Relaxed structures: Pnma IrGe(011) on Fm-3m Pd(111)

2 cells of IrGe(011) on 12 of Pd(111), with [100] along [10-1]; the film is strained by −0.4% and −0.9% in the plane and +0.8% along its normal. The learned potential PET-MAD placed the film on the substrate, for up to three pairs of terminations. DFT then relaxed up to 6 Å on each side of the interface, with the rest of the substrate held and the rest of the film rigid, and the same atoms of each slab alone.

The interface (32 Ge, 32 Ir and 72 Pd atoms), relaxed in r2SCAN+rVV10:
136
Lattice="-5.5115 0 0 0 -14.3193 0 0 0 38.4" pbc="T T F"
Pd -4.131 -13.524 7.184
Pd -1.375 -13.524 7.184
Pd -5.509 -11.138 7.184
Pd -2.753 -11.138 7.184
Pd -4.131 -8.751 7.184
Pd -1.375 -8.751 7.184
Pd -5.509 -6.365 7.184
Pd -2.753 -6.365 7.184
Pd -4.131 -3.978 7.184
Pd -1.375 -3.978 7.184
Pd -5.509 -1.591 7.184
Pd -2.753 -1.591 7.184
Pd -5.511 -12.731 9.44
Pd -2.755 -12.731 9.44
Pd -4.133 -10.345 9.44
Pd -1.377 -10.345 9.44
Pd -5.511 -7.958 9.44
Pd -2.755 -7.958 9.44
Pd -4.133 -5.572 9.44
Pd -1.377 -5.572 9.44
Pd -5.511 -3.185 9.44
Pd -2.755 -3.185 9.44
Pd -4.133 -0.799 9.44
Pd -1.377 -0.799 9.44
Pd -4.134 -11.933 11.667
Pd -1.378 -11.933 11.667
Pd -2.756 -9.546 11.667
Pd 0 -9.546 11.667
Pd -4.134 -7.16 11.667
Pd -1.378 -7.16 11.667
Pd -2.756 -4.773 11.667
Pd 0 -4.773 11.667
Pd -4.134 -2.387 11.667
Pd -1.378 -2.387 11.667
Pd -2.756 0 11.667
Pd 0 0 11.667
Pd -4.118 -13.532 13.875
Pd -1.369 -13.515 13.889
Pd -2.784 -11.119 13.912
Pd -0.017 -11.116 13.906
Pd -4.17 -8.754 13.941
Pd -1.418 -8.73 13.914
Pd -2.784 -6.362 13.896
Pd -0.024 -6.367 13.882
Pd -4.133 -3.973 13.919
Pd -1.372 -3.951 13.895
Pd -5.491 -1.591 13.914
Pd -2.741 -1.583 13.905
Pd -5.433 -12.739 16.077
Pd -2.747 -12.709 16.114
Pd -1.413 -10.285 16.134
Pd -4.219 -5.592 16.129
Pd -1.428 -5.525 16.076
Pd -1.331 -0.783 16.132
Pd -2.858 -7.95 16.19
Pd -0.064 -7.947 16.172
Pd -5.49 -3.166 16.206
Pd -2.764 -3.152 16.156
Pd -4.101 -0.809 16.163
Pd -4.161 -10.356 16.255
Pd -1.221 -11.946 18.18
Pd -2.693 -14.302 18.344
Pd -1.517 -7.043 18.278
Pd -2.946 -4.785 18.301
Pd -5.375 -14.26 18.43
Pd -1.397 -2.41 18.417
Pd -5.496 -9.539 18.499
Pd -0.074 -4.743 18.468
Pd -2.762 -9.515 18.571
Pd -4.284 -7.159 18.569
Pd -4.127 -2.363 18.624
Pd -4.025 -11.922 18.701
Ge -1.249 -0.76 20.214
Ge -2.03 -11.433 20.266
Ge -1.127 -8.136 20.275
Ge -1.803 -4.316 20.27
Ir -2.939 -6.434 20.823
Ir -3.073 -13.56 20.965
Ir -0.112 -5.993 21.045
Ir -0.03 -2.793 20.971
Ir -0.217 -13.053 21.084
Ir -0.099 -10.127 21.202
Ir -2.893 -2.326 21.22
Ir -2.896 -9.472 21.379
Ge -3.984 -4.443 22.1
Ge -3.956 -11.624 22.217
Ge -4.614 -7.933 22.17
Ge -4.648 -0.764 22.162
Ge -1.829 -13.374 23.107
Ge -1.829 -6.208 23.053
Ge -1.212 -2.625 23.144
Ge -1.263 -9.755 23.287
Ir -0.164 -11.814 24.051
Ir -2.947 -8.18 24.093
Ir -0.159 -4.67 24.064
Ir -2.921 -1.066 24.058
Ir -2.907 -4.22 24.302
Ir -2.916 -11.383 24.401
Ir -0.191 -7.763 24.377
Ir -0.182 -0.647 24.379
Ge -3.979 -13.424 25.268
Ge -4.619 -9.814 25.277
Ge -3.965 -6.222 25.268
Ge -4.601 -2.682 25.262
Ge -1.211 -11.585 26.313
Ge -1.875 -8.01 26.312
Ge -1.211 -4.426 26.313
Ge -1.875 -0.851 26.312
Ir -0.168 -13.621 27.209
Ir -2.921 -10.046 27.207
Ir -0.168 -6.462 27.209
Ir -2.921 -2.886 27.207
Ir -2.919 -13.184 27.474
Ir -0.171 -9.603 27.478
Ir -2.919 -6.025 27.474
Ir -0.171 -2.443 27.478
Ge -4.583 -11.624 28.393
Ge -4.015 -8.045 28.389
Ge -4.583 -4.464 28.393
Ge -4.015 -0.885 28.389
Ge -1.224 -13.389 29.445
Ge -1.869 -9.812 29.444
Ge -1.224 -6.229 29.445
Ge -1.869 -2.652 29.444
Ir -2.957 -11.876 30.362
Ir -0.13 -8.299 30.357
Ir -2.957 -4.716 30.362
Ir -0.13 -1.139 30.357
Ir -0.201 -11.332 30.525
Ir -2.886 -7.757 30.523
Ir -0.201 -4.173 30.525
Ir -2.886 -0.597 30.523
Ge -4.706 -13.41 31.264
Ge -3.897 -9.832 31.27
Ge -4.706 -6.25 31.264
Ge -3.897 -2.672 31.27

The strained slab of Pnma IrGe(011) alone (32 Ge and 32 Ir atoms), relaxed in r2SCAN+rVV10:
64
Lattice="-5.5115 0 0 0 -14.3193 0 0 0 24" pbc="T T F"
Ge -1.923 -11.458 6.489
Ge -1.194 -7.877 6.489
Ge -1.923 -4.298 6.49
Ge -1.194 -0.718 6.489
Ir -2.998 -13.519 7.225
Ir -0.12 -9.939 7.224
Ir -2.998 -6.359 7.225
Ir -0.12 -2.78 7.224
Ir -0.23 -13.005 7.44
Ir -2.888 -9.426 7.438
Ir -0.23 -5.846 7.44
Ir -2.888 -2.266 7.437
Ge -4.008 -11.481 8.318
Ge -4.62 -7.902 8.318
Ge -4.008 -4.321 8.318
Ge -4.62 -0.742 8.317
Ge -1.863 -13.328 9.377
Ge -1.256 -9.749 9.375
Ge -1.863 -6.169 9.377
Ge -1.256 -2.589 9.375
Ir -0.173 -11.769 10.311
Ir -2.946 -8.19 10.311
Ir -0.173 -4.609 10.311
Ir -2.946 -1.03 10.311
Ir -2.931 -11.34 10.544
Ir -0.187 -7.76 10.543
Ir -2.931 -4.18 10.544
Ir -0.187 -0.6 10.543
Ge -4 -13.36 11.474
Ge -4.632 -9.78 11.475
Ge -4 -6.2 11.474
Ge -4.632 -2.62 11.475
Ge -1.225 -11.523 12.523
Ge -1.89 -7.948 12.522
Ge -1.225 -4.364 12.523
Ge -1.89 -0.789 12.522
Ir -0.182 -13.559 13.419
Ir -2.936 -9.984 13.417
Ir -0.182 -6.4 13.419
Ir -2.936 -2.824 13.417
Ir -2.934 -13.122 13.684
Ir -0.186 -9.541 13.688
Ir -2.934 -5.963 13.684
Ir -0.186 -2.381 13.688
Ge -4.598 -11.562 14.603
Ge -4.029 -7.983 14.599
Ge -4.598 -4.402 14.603
Ge -4.029 -0.823 14.599
Ge -1.238 -13.327 15.655
Ge -1.884 -9.75 15.655
Ge -1.238 -6.167 15.655
Ge -1.884 -2.59 15.655
Ir -2.971 -11.814 16.572
Ir -0.145 -8.237 16.567
Ir -2.971 -4.654 16.572
Ir -0.145 -1.077 16.567
Ir -0.216 -11.27 16.735
Ir -2.901 -7.695 16.733
Ir -0.216 -4.111 16.735
Ir -2.901 -0.535 16.733
Ge -4.721 -13.348 17.474
Ge -3.912 -9.77 17.481
Ge -4.721 -6.188 17.474
Ge -3.912 -2.61 17.481
